Relaxed crystal structures

Mg8Cd7Sn16GeP32 (P-4), relaxed in HSEsol:
{"group": "P-4", "cell": {"a": 11.763, "c": 11.411}, "sites": [["Ge", "1a", 0, 0, 0], ["Cd", "1c", 0.5, 0.5, 0], ["Cd", "2g", 0, 0.5, -0.0004], ["Cd", "4h", 0.2497, 0.2496, 0.4995], ["Sn", "1b", 0, 0, 0.5], ["Sn", "1d", 0.5, 0.5, 0.5], ["Sn", "2g", 0, 0.5, 0.5014], ["Sn", "4h", 0.2518, 0.2518, 0.0002], ["Mg", "4h", 0.2497, 0.0001, 0.2491], ["Mg", "4h", 0.2499, 0.5, 0.2508], ["Sn", "4h", -0.0002, 0.2509, 0.2503], ["Sn", "4h", 0.5001, 0.2503, 0.2503], ["P", "4h", 0.1264, 0.1305, 0.1254], ["P", "4h", 0.626, 0.1287, 0.126], ["P", "4h", 0.1263, 0.6278, 0.1259], ["P", "4h", 0.6249, 0.6269, 0.1269], ["P", "4h", 0.3758, 0.378, 0.6255], ["P", "4h", 0.876, 0.3777, 0.6271], ["P", "4h", 0.3763, 0.8785, 0.6253], ["P", "4h", 0.8762, 0.8783, 0.6265]]}

Mg8Cd7PbSn16P32 (P-4), relaxed in HSEsol:
{"group": "P-4", "cell": {"a": 11.806, "c": 11.423}, "sites": [["Pb", "1a", 0, 0, 0], ["Cd", "1c", 0.5, 0.5, 0], ["Cd", "2g", 0, 0.5, -0.0009], ["Cd", "4h", 0.2496, 0.2495, 0.4992], ["Sn", "1b", 0, 0, 0.5], ["Sn", "1d", 0.5, 0.5, 0.5], ["Sn", "2g", 0, 0.5, 0.5024], ["Sn", "4h", 0.2542, 0.2545, 0.0009], ["Mg", "4h", 0.2523, -0.0019, 0.2523], ["Mg", "4h", 0.2498, 0.5005, 0.2512], ["Sn", "4h", 0.0001, 0.2541, 0.2523], ["Sn", "4h", 0.4999, 0.2507, 0.2505], ["P", "4h", 0.1375, 0.1397, 0.1373], ["P", "4h", 0.6257, 0.1296, 0.1259], ["P", "4h", 0.1265, 0.6277, 0.1252], ["P", "4h", 0.6233, 0.625, 0.1276], ["P", "4h", 0.3756, 0.3782, 0.6251], ["P", "4h", 0.8757, 0.3784, 0.6266], ["P", "4h", 0.3779, 0.8786, 0.6237], ["P", "4h", 0.8752, 0.8795, 0.6264]]}

Mg6Cd6Sn12BiP23 (P1), relaxed in HSEsol:
{"group": "P1", "cell": {"a": 10.96, "b": 11.772, "c": 11.492, "alpha": 89.97, "beta": 58.47, "gamma": 74.35}, "sites": [["Bi", "1a", 0.1715, 0.0656, 0.0424], ["Cd", "1a", 0.98, 0.9903, 0.9902], ["Cd", "1a", 0.6665, 0.8354, 0.6652], ["Cd", "1a", 0.3334, 0.6639, 0.3336], ["Cd", "1a", 0.0014, 0.4985, -0.0007], ["Cd", "1a", 0.6659, 0.3368, 0.6712], ["Cd", "1a", 0.3304, 0.1689, 0.335], ["Sn", "1a", 0.3431, 0.1687, 0.8191], ["Sn", "1a", -0.0033, 0.0022, 0.5027], ["Sn", "1a", 0.6683, 0.8304, 0.1684], ["Sn", "1a", 0.3333, 0.6667, 0.8341], ["Sn", "1a", 0.0004, 0.5027, 0.5019], ["Sn", "1a", 0.6658, 0.3345, 0.1674], ["Mg", "1a", 0.359, 0.8913, 0.0926], ["Mg", "1a", -0.0018, 0.7497, 0.7501], ["Mg", "1a", 0.6642, 0.5858, 0.4189], ["Mg", "1a", 0.3313, 0.4163, 0.085], ["Mg", "1a", 0.0034, 0.2487, 0.7492], ["Mg", "1a", 0.6708, 0.0847, 0.4101], ["Sn", "1a", 0.9894, 0.2581, 0.2622], ["Sn", "1a", 0.6619, 0.0854, 0.9162], ["Sn", "1a", 0.3351, 0.917, 0.5803], ["Sn", "1a", 0.0011, 0.7483, 0.25], ["Sn", "1a", 0.6708, 0.5796, 0.9144], ["Sn", "1a", 0.3342, 0.4194, 0.5821], ["P", "1a", 0.8327, 0.9209, 0.7105], ["P", "1a", 0.4993, 0.7522, 0.3751], ["P", "1a", 0.1685, 0.5861, 0.0418], ["P", "1a", 0.8397, 0.418, 0.7071], ["P", "1a", 0.5002, 0.255, 0.3751], ["P", "1a", 0.8325, 0.9103, 0.2098], ["P", "1a", 0.5048, 0.7427, 0.8726], ["P", "1a", 0.1652, 0.5825, 0.5442], ["P", "1a", 0.8276, 0.4183, 0.2122], ["P", "1a", 0.4972, 0.2502, 0.8761], ["P", "1a", 0.165, 0.0803, 0.543], ["P", "1a", 0.1754, 0.8268, 0.7808], ["P", "1a", 0.8375, 0.665, 0.4556], ["P", "1a", 0.5046, 0.4975, 0.1202], ["P", "1a", 0.1737, 0.3334, 0.7842], ["P", "1a", 0.8307, 0.1678, 0.4629], ["P", "1a", 0.5093, 0.9989, 0.1252], ["P", "1a", 0.8232, 0.172, 0.9576], ["P", "1a", 0.5026, 0.0014, 0.6153], ["P", "1a", 0.1576, 0.8336, 0.3], ["P", "1a", 0.8292, 0.6679, 0.9597], ["P", "1a", 0.496, 0.503, 0.6272], ["P", "1a", 0.1586, 0.3391, 0.2971]]}

Mg6AuCd6Sn12P23 (P1), relaxed in HSEsol:
{"group": "P1", "cell": {"a": 10.826, "b": 11.641, "c": 11.552, "alpha": 89.9, "beta": 59.02, "gamma": 74.44}, "sites": [["Au", "1a", 0.1589, 0.1147, 0.042], ["Cd", "1a", 0.9947, 0.9923, 0.9864], ["Cd", "1a", 0.6688, 0.8312, 0.6651], ["Cd", "1a", 0.3312, 0.6662, 0.3265], ["Cd", "1a", 0.0051, 0.4887, 0.0004], ["Cd", "1a", 0.6526, 0.3409, 0.6878], ["Cd", "1a", 0.3294, 0.1679, 0.335], ["Sn", "1a", 0.3534, 0.1454, 0.8037], ["Sn", "1a", -0.0071, -0.0009, 0.5075], ["Sn", "1a", 0.6649, 0.8335, 0.165], ["Sn", "1a", 0.3342, 0.6653, 0.8347], ["Sn", "1a", -0.002, 0.5024, 0.5046], ["Sn", "1a", 0.6639, 0.3385, 0.1694], ["Mg", "1a", 0.3266, 0.9221, 0.0838], ["Mg", "1a", -0.0006, 0.7462, 0.7551], ["Mg", "1a", 0.6675, 0.5833, 0.4157], ["Mg", "1a", 0.3222, 0.4085, 0.0892], ["Mg", "1a", 0.0034, 0.2515, 0.7486], ["Mg", "1a", 0.675, 0.0859, 0.4027], ["Sn", "1a", 0.9769, 0.242, 0.2815], ["Sn", "1a", 0.6661, 0.0853, 0.9163], ["Sn", "1a", 0.3387, 0.9126, 0.5738], ["Sn", "1a", 0.0004, 0.7488, 0.2483], ["Sn", "1a", 0.6628, 0.5864, 0.9204], ["Sn", "1a", 0.3343, 0.4194, 0.5817], ["P", "1a", 0.8333, 0.917, 0.7151], ["P", "1a", 0.502, 0.7498, 0.3691], ["P", "1a", 0.1682, 0.5858, 0.0422], ["P", "1a", 0.8321, 0.4248, 0.7143], ["P", "1a", 0.499, 0.257, 0.3742], ["P", "1a", 0.837, 0.9145, 0.2025], ["P", "1a", 0.4954, 0.7533, 0.8786], ["P", "1a", 0.1658, 0.5867, 0.5426], ["P", "1a", 0.8324, 0.4117, 0.2157], ["P", "1a", 0.4877, 0.2434, 0.8812], ["P", "1a", 0.1637, 0.0807, 0.5439], ["P", "1a", 0.1785, 0.8303, 0.782], ["P", "1a", 0.8382, 0.6661, 0.4544], ["P", "1a", 0.4985, 0.4967, 0.1187], ["P", "1a", 0.1817, 0.3277, 0.7816], ["P", "1a", 0.8107, 0.1679, 0.4881], ["P", "1a", 0.5013, 1.0021, 0.1212], ["P", "1a", 0.828, 0.1757, 0.9608], ["P", "1a", 0.5187, -0.0089, 0.5955], ["P", "1a", 0.157, 0.8428, 0.2931], ["P", "1a", 0.8298, 0.6653, 0.9646], ["P", "1a", 0.4969, 0.5053, 0.627], ["P", "1a", 0.1479, 0.3368, 0.3047]]}

Mg8TiCd8Sn15P32 (P-4), relaxed in HSEsol:
{"group": "P-4", "cell": {"a": 11.718, "c": 11.405}, "sites": [["Cd", "1a", 0, 0, 0], ["Cd", "1c", 0.5, 0.5, 0], ["Cd", "2g", 0, 0.5, -0.0014], ["Cd", "4h", 0.2482, 0.2501, 0.5007], ["Ti", "1b", 0, 0, 0.5], ["Sn", "1d", 0.5, 0.5, 0.5], ["Sn", "2g", 0, 0.5, 0.4995], ["Sn", "4h", 0.2493, 0.2494, -0.0002], ["Mg", "4h", 0.2462, -0.002, 0.2554], ["Mg", "4h", 0.2509, 0.5004, 0.2494], ["Sn", "4h", 0.0006, 0.2503, 0.2502], ["Sn", "4h", 0.4996, 0.2486, 0.2498], ["P", "4h", 0.1264, 0.1273, 0.127], ["P", "4h", 0.628, 0.1266, 0.1277], ["P", "4h", 0.1257, 0.628, 0.1259], ["P", "4h", 0.6259, 0.6289, 0.1256], ["P", "4h", 0.3751, 0.3784, 0.6264], ["P", "4h", 0.8764, 0.3773, 0.6251], ["P", "4h", 0.3768, 0.8774, 0.6265], ["P", "4h", 0.8782, 0.8877, 0.619]]}

Mg6Cd6Sn12P23I (P1), relaxed in HSEsol:
{"group": "P1", "cell": {"a": 10.91, "b": 11.762, "c": 11.568, "alpha": 89.52, "beta": 58.63, "gamma": 74.32}, "sites": [["I", "1a", 0.2359, 0.0221, -0.0456], ["Cd", "1a", 0.974, 0.9766, 0.977], ["Cd", "1a", 0.6687, 0.833, 0.6647], ["Cd", "1a", 0.3332, 0.6656, 0.3294], ["Cd", "1a", -0.0037, 0.4959, 0.0077], ["Cd", "1a", 0.6659, 0.3383, 0.6763], ["Cd", "1a", 0.3255, 0.1754, 0.3354], ["Sn", "1a", 0.3812, 0.1725, 0.778], ["Sn", "1a", -0.0113, 0.0056, 0.5055], ["Sn", "1a", 0.6666, 0.8309, 0.1667], ["Sn", "1a", 0.3338, 0.6654, 0.8332], ["Sn", "1a", 0.0019, 0.501, 0.5005], ["Sn", "1a", 0.6648, 0.3389, 0.1708], ["Mg", "1a", 0.3574, 0.8911, 0.0915], ["Mg", "1a", -0.0041, 0.744, 0.7482], ["Mg", "1a", 0.6674, 0.5823, 0.4166], ["Mg", "1a", 0.3202, 0.417, 0.0952], ["Mg", "1a", 0.0059, 0.2452, 0.7477], ["Mg", "1a", 0.6818, 0.0873, 0.3979], ["Sn", "1a", 1.006, 0.2329, 0.245], ["Sn", "1a", 0.665, 0.0835, 0.9168], ["Sn", "1a", 0.3357, 0.9161, 0.5744], ["Sn", "1a", 0.0015, 0.7474, 0.2491], ["Sn", "1a", 0.6708, 0.5772, 0.9152], ["Sn", "1a", 0.3353, 0.4213, 0.58], ["P", "1a", 0.8316, 0.9203, 0.7132], ["P", "1a", 0.5011, 0.7511, 0.3729], ["P", "1a", 0.1669, 0.587, 0.042], ["P", "1a", 0.8419, 0.4184, 0.7095], ["P", "1a", 0.4984, 0.2568, 0.3759], ["P", "1a", 0.8358, 0.9105, 0.2045], ["P", "1a", 0.5057, 0.7416, 0.8733], ["P", "1a", 0.166, 0.5843, 0.5419], ["P", "1a", 0.8283, 0.4142, 0.2177], ["P", "1a", 0.4932, 0.2513, 0.8852], ["P", "1a", 0.1636, 0.0808, 0.5409], ["P", "1a", 0.178, 0.8198, 0.7706], ["P", "1a", 0.8369, 0.666, 0.4562], ["P", "1a", 0.5014, 0.4969, 0.1199], ["P", "1a", 0.1752, 0.3333, 0.785], ["P", "1a", 0.8211, 0.1728, 0.4724], ["P", "1a", 0.504, 1.0024, 0.127], ["P", "1a", 0.8234, 0.174, 0.9616], ["P", "1a", 0.5193, -0.005, 0.5941], ["P", "1a", 0.1534, 0.8398, 0.3], ["P", "1a", 0.8283, 0.6669, 0.9617], ["P", "1a", 0.4968, 0.503, 0.6288], ["P", "1a", 0.1475, 0.3406, 0.3018]]}

Mg6Cd6Sn12P23H (P1), relaxed in HSEsol:
{"group": "P1", "cell": {"a": 10.838, "b": 11.612, "c": 11.524, "alpha": 90.03, "beta": 58.73, "gamma": 74.05}, "sites": [["H", "1a", 0.2354, 0.0925, 0.941], ["Cd", "1a", 0.9758, 0.9878, 0.9909], ["Cd", "1a", 0.6641, 0.8313, 0.6692], ["Cd", "1a", 0.3302, 0.6678, 0.3304], ["Cd", "1a", 0.998, 0.4913, 0.0064], ["Cd", "1a", 0.6596, 0.3372, 0.6758], ["Cd", "1a", 0.3293, 0.172, 0.3363], ["Sn", "1a", 0.3485, 0.1604, 0.8087], ["Sn", "1a", 0.9899, 0.0001, 0.5076], ["Sn", "1a", 0.6587, 0.8344, 0.1686], ["Sn", "1a", 0.3339, 0.6668, 0.8365], ["Sn", "1a", -0.0027, 0.4987, 0.5], ["Sn", "1a", 0.6683, 0.3372, 0.1689], ["Mg", "1a", 0.3033, 0.9417, 0.0953], ["Mg", "1a", 1.0007, 0.7464, 0.7544], ["Mg", "1a", 0.6782, 0.5714, 0.4079], ["Mg", "1a", 0.3256, 0.4137, 0.0914], ["Mg", "1a", -0.0007, 0.2522, 0.7463], ["Mg", "1a", 0.6739, 0.089, 0.4114], ["Sn", "1a", 0.0274, 0.2066, 0.2366], ["Sn", "1a", 0.663, 0.0838, 0.9167], ["Sn", "1a", 0.338, 0.9153, 0.576], ["Sn", "1a", -0.0017, 0.7487, 0.25], ["Sn", "1a", 0.6592, 0.5922, 0.9221], ["Sn", "1a", 0.3331, 0.4203, 0.5817], ["P", "1a", 0.8326, 0.9156, 0.7141], ["P", "1a", 0.504, 0.7467, 0.3725], ["P", "1a", 0.1671, 0.5853, 0.0417], ["P", "1a", 0.8271, 0.4278, 0.7142], ["P", "1a", 0.5012, 0.256, 0.3742], ["P", "1a", 0.8279, 0.9154, 0.2105], ["P", "1a", 0.4841, 0.7623, 0.888], ["P", "1a", 0.1624, 0.5846, 0.5419], ["P", "1a", 0.8502, 0.3926, 0.2092], ["P", "1a", 0.4898, 0.2478, 0.8802], ["P", "1a", 0.1636, 0.0799, 0.5417], ["P", "1a", 0.1776, 0.8323, 0.7841], ["P", "1a", 0.8344, 0.666, 0.4553], ["P", "1a", 0.5024, 0.4986, 0.1201], ["P", "1a", 0.1726, 0.3323, 0.7835], ["P", "1a", 0.8302, 0.1704, 0.4676], ["P", "1a", 0.496, 0.003, 0.1226], ["P", "1a", 0.8255, 0.1748, 0.9578], ["P", "1a", 0.5115, 0.9965, 0.6055], ["P", "1a", 0.1562, 0.8412, 0.2933], ["P", "1a", 0.8289, 0.6675, 0.9647], ["P", "1a", 0.4957, 0.5058, 0.6261], ["P", "1a", 0.1527, 0.3338, 0.2957]]}

Mg8PtCd7Sn16P32 (P-4), relaxed in HSEsol:
{"group": "P-4", "cell": {"a": 11.776, "c": 11.255}, "sites": [["Pt", "1a", 0, 0, 0], ["Cd", "1c", 0.5, 0.5, 0], ["Cd", "2g", 0, 0.5, -0.0003], ["Cd", "4h", 0.2477, 0.2474, 0.503], ["Sn", "1b", 0, 0, 0.5], ["Sn", "1d", 0.5, 0.5, 0.5], ["Sn", "2g", 0, 0.5, 0.4979], ["Sn", "4h", 0.2535, 0.2541, 0.9965], ["Mg", "4h", 0.2452, 0.0014, 0.2407], ["Mg", "4h", 0.25, 0.4991, 0.2536], ["Sn", "4h", 0.001, 0.2463, 0.2407], ["Sn", "4h", 0.4979, 0.2491, 0.2525], ["P", "4h", 0.1208, 0.1236, 0.1019], ["P", "4h", 0.6239, 0.1289, 0.1279], ["P", "4h", 0.1274, 0.6256, 0.1274], ["P", "4h", 0.6255, 0.6268, 0.128], ["P", "4h", 0.3747, 0.3787, 0.625], ["P", "4h", 0.8781, 0.3748, 0.6262], ["P", "4h", 0.3715, 0.8789, 0.6279], ["P", "4h", 0.878, 0.8798, 0.631]]}

Mg8Cd7Sn16GeP32 (P1), relaxed in HSEsol:
{"group": "P1", "cell": {"a": 11.728, "b": 11.722, "c": 11.422, "alpha": 89.89, "beta": 89.86, "gamma": 89.78}, "sites": [["Ge", "1a", 0.9369, 0.9245, 0.9285], ["Cd", "1a", 0.4994, 0.4963, -0.0015], ["Cd", "1a", -0.0008, 0.4984, -0.0003], ["Cd", "1a", 0.4992, 0, -0.0004], ["Cd", "1a", 0.2513, 0.2504, 0.5002], ["Cd", "1a", 0.751, 0.2504, 0.4989], ["Cd", "1a", 0.2488, 0.7509, 0.5016], ["Cd", "1a", 0.75, 0.7491, 0.4988], ["Sn", "1a", -0.0002, 0.0002, 0.4978], ["Sn", "1a", 0.5, 0.4999, 0.5008], ["Sn", "1a", 0.0007, 0.4982, 0.4993], ["Sn", "1a", 0.4983, -0.0001, 0.4976], ["Sn", "1a", 0.2459, 0.2466, 0.0053], ["Sn", "1a", 0.754, 0.2488, 0.0049], ["Sn", "1a", 0.2532, 0.7492, 0.004], ["Sn", "1a", 0.7454, 0.7459, -0.0003], ["Mg", "1a", 0.2423, 0.0081, 0.2409], ["Mg", "1a", 0.7524, 0.0033, 0.2499], ["Mg", "1a", 0.2517, 0.5, 0.2515], ["Mg", "1a", 0.7499, 0.5005, 0.2507], ["Mg", "1a", 0.0025, 0.2475, 0.7542], ["Mg", "1a", -0.0029, 0.7507, 0.7496], ["Mg", "1a", 0.4998, 0.2502, 0.7509], ["Mg", "1a", 0.5, 0.75, 0.7493], ["Sn", "1a", 0.0064, 0.2466, 0.2457], ["Sn", "1a", 0.0046, 0.7508, 0.2503], ["Sn", "1a", 0.4996, 0.2505, 0.2504], ["Sn", "1a", 0.499, 0.7507, 0.2514], ["Sn", "1a", 0.251, 0.0044, 0.751], ["Sn", "1a", 0.7475, 0.0003, 0.7464], ["Sn", "1a", 0.2487, 0.5003, 0.7505], ["Sn", "1a", 0.751, 0.4978, 0.7503], ["P", "1a", 0.1103, 0.1194, 0.1084], ["P", "1a", 0.6255, 0.1275, 0.1263], ["P", "1a", 0.1268, 0.6263, 0.1255], ["P", "1a", 0.6222, 0.6256, 0.1271], ["P", "1a", 0.8754, 0.8715, 0.1222], ["P", "1a", 0.3734, 0.8739, 0.1285], ["P", "1a", 0.8754, 0.3722, 0.1295], ["P", "1a", 0.3729, 0.3709, 0.1259], ["P", "1a", 0.131, 0.8736, 0.8758], ["P", "1a", 0.6269, 0.8741, 0.8732], ["P", "1a", 0.1292, 0.3735, 0.8753], ["P", "1a", 0.6314, 0.3697, 0.8745], ["P", "1a", 0.8757, 0.1173, 0.8796], ["P", "1a", 0.3717, 0.1285, 0.8757], ["P", "1a", 0.8711, 0.6245, 0.874], ["P", "1a", 0.372, 0.6259, 0.8732], ["P", "1a", 0.3761, 0.3785, 0.6271], ["P", "1a", 0.8776, 0.3753, 0.6271], ["P", "1a", 0.375, 0.8789, 0.6268], ["P", "1a", 0.8753, 0.8787, 0.6225], ["P", "1a", 0.6249, 0.6208, 0.6264], ["P", "1a", 0.122, 0.6218, 0.626], ["P", "1a", 0.6214, 0.1232, 0.623], ["P", "1a", 0.1232, 0.1221, 0.6249], ["P", "1a", 0.3777, 0.625, 0.3759], ["P", "1a", 0.8795, 0.6247, 0.3722], ["P", "1a", 0.3757, 0.1231, 0.3708], ["P", "1a", 0.8802, 0.1263, 0.3724], ["P", "1a", 0.6216, 0.3762, 0.3739], ["P", "1a", 0.1231, 0.3751, 0.3728], ["P", "1a", 0.6232, 0.8763, 0.3722], ["P", "1a", 0.125, 0.8785, 0.3722]]}

Mg6Cd6PbSn11P24 (C2), relaxed in HSEsol:
{"group": "C2", "cell": {"a": 18.576, "b": 11.449, "c": 11.752, "beta": 108.45}, "sites": [["Mg", "4c", 0.0005, 0, 0.251], ["Mg", "4c", 0.1671, 0.4963, 0.083], ["Mg", "4c", 0.1667, 0.4981, 0.5837], ["Cd", "2a", 0, 0.2485, 0], ["Cd", "2b", 0, 0.2469, 0.5], ["Cd", "4c", 0.167, 0.7483, 0.3346], ["Cd", "4c", 0.1667, 0.7485, 0.8325], ["Pb", "2a", 0, 0.748, 0], ["Sn", "2b", 0, 0.7482, 0.5], ["Sn", "4c", 0.0003, 0.4969, 0.2517], ["Sn", "4c", 0.1665, 0.248, 0.3335], ["Sn", "4c", 0.1671, 0.2483, 0.8332], ["Sn", "4c", 0.1668, 0.998, 0.5832], ["Sn", "4c", 0.1675, 0.9995, 0.0833], ["P", "4c", 0.0811, 0.6221, 0.6645], ["P", "4c", 0.0825, 0.8744, 0.4195], ["P", "4c", 0.0842, 0.3731, 0.4152], ["P", "4c", 0.0839, 0.3739, 0.9128], ["P", "4c", 0.0836, 0.618, 0.169], ["P", "4c", 0.0845, 0.8786, 0.917], ["P", "4c", 0.086, 0.1221, 0.6688], ["P", "4c", 0.0857, 0.1226, 0.1683], ["P", "4c", 0.2477, 0.1218, 0.4973], ["P", "4c", 0.2488, 0.1231, 0.998], ["P", "4c", 0.2493, 0.3737, 0.2537], ["P", "4c", 0.2496, 0.3744, 0.753]]}

Mg8Cd8Sn16P31N (P1), relaxed in HSEsol:
{"group": "P1", "cell": {"a": 11.659, "b": 11.685, "c": 11.359, "alpha": 89.98, "beta": 89.81, "gamma": 90.02}, "sites": [["N", "1a", 0.1282, 0.1428, 0.128], ["Cd", "1a", 0.0143, 0.0179, 0.0163], ["Cd", "1a", 0.4972, 0.4994, 0.0018], ["Cd", "1a", -0.0018, 0.5021, 0.0003], ["Cd", "1a", 0.4988, -0.0008, 0.001], ["Cd", "1a", 0.2526, 0.249, 0.4998], ["Cd", "1a", 0.7528, 0.2482, 0.4934], ["Cd", "1a", 0.2486, 0.7525, 0.4981], ["Cd", "1a", 0.7504, 0.7496, 0.4996], ["Sn", "1a", 0.0027, -0.0008, 0.4977], ["Sn", "1a", 0.5005, 0.4993, 0.5001], ["Sn", "1a", 0.001, 0.4967, 0.4962], ["Sn", "1a", 0.4969, 0.0008, 0.4988], ["Sn", "1a", 0.2347, 0.2405, 0.0139], ["Sn", "1a", 0.751, 0.25, 0.0003], ["Sn", "1a", 0.2501, 0.7518, 0.0008], ["Sn", "1a", 0.7516, 0.7535, -0.0004], ["Mg", "1a", 0.2284, 0.0248, 0.226], ["Mg", "1a", 0.7507, 0.0004, 0.2498], ["Mg", "1a", 0.2516, 0.5017, 0.2498], ["Mg", "1a", 0.7531, 0.4993, 0.247], ["Mg", "1a", -0.0013, 0.2501, 0.7489], ["Mg", "1a", 0.002, 0.7514, 0.7514], ["Mg", "1a", 0.4978, 0.2476, 0.756], ["Mg", "1a", 0.4998, 0.7498, 0.75], ["Sn", "1a", 0.0161, 0.2397, 0.2367], ["Sn", "1a", 0.0016, 0.7525, 0.25], ["Sn", "1a", 0.4985, 0.2494, 0.2502], ["Sn", "1a", 0.4975, 0.7541, 0.2504], ["Sn", "1a", 0.2481, 0.0001, 0.752], ["Sn", "1a", 0.7524, 0.0008, 0.7498], ["Sn", "1a", 0.2492, 0.4961, 0.7525], ["Sn", "1a", 0.75, 0.4995, 0.7494], ["P", "1a", 0.6259, 0.1278, 0.1261], ["P", "1a", 0.1262, 0.6283, 0.1261], ["P", "1a", 0.6254, 0.6309, 0.1262], ["P", "1a", 0.8784, 0.8765, 0.1251], ["P", "1a", 0.3674, 0.8777, 0.1294], ["P", "1a", 0.8803, 0.366, 0.1266], ["P", "1a", 0.3685, 0.3672, 0.1263], ["P", "1a", 0.1246, 0.8792, 0.881], ["P", "1a", 0.6278, 0.8753, 0.8729], ["P", "1a", 0.1243, 0.3701, 0.8786], ["P", "1a", 0.6278, 0.3741, 0.8757], ["P", "1a", 0.8756, 0.1255, 0.8775], ["P", "1a", 0.3639, 0.126, 0.8822], ["P", "1a", 0.8717, 0.627, 0.8729], ["P", "1a", 0.3707, 0.6258, 0.874], ["P", "1a", 0.3777, 0.3758, 0.6278], ["P", "1a", 0.8753, 0.3766, 0.6237], ["P", "1a", 0.3747, 0.8782, 0.6275], ["P", "1a", 0.8778, 0.8776, 0.6247], ["P", "1a", 0.6239, 0.6218, 0.626], ["P", "1a", 0.1241, 0.6192, 0.6254], ["P", "1a", 0.624, 0.1237, 0.625], ["P", "1a", 0.1239, 0.1222, 0.6259], ["P", "1a", 0.3783, 0.6247, 0.3748], ["P", "1a", 0.8794, 0.6242, 0.3726], ["P", "1a", 0.373, 0.1206, 0.3676], ["P", "1a", 0.8862, 0.1233, 0.3664], ["P", "1a", 0.6224, 0.3763, 0.3713], ["P", "1a", 0.1259, 0.3723, 0.3694], ["P", "1a", 0.6221, 0.8772, 0.3748], ["P", "1a", 0.1277, 0.883, 0.3659]]}
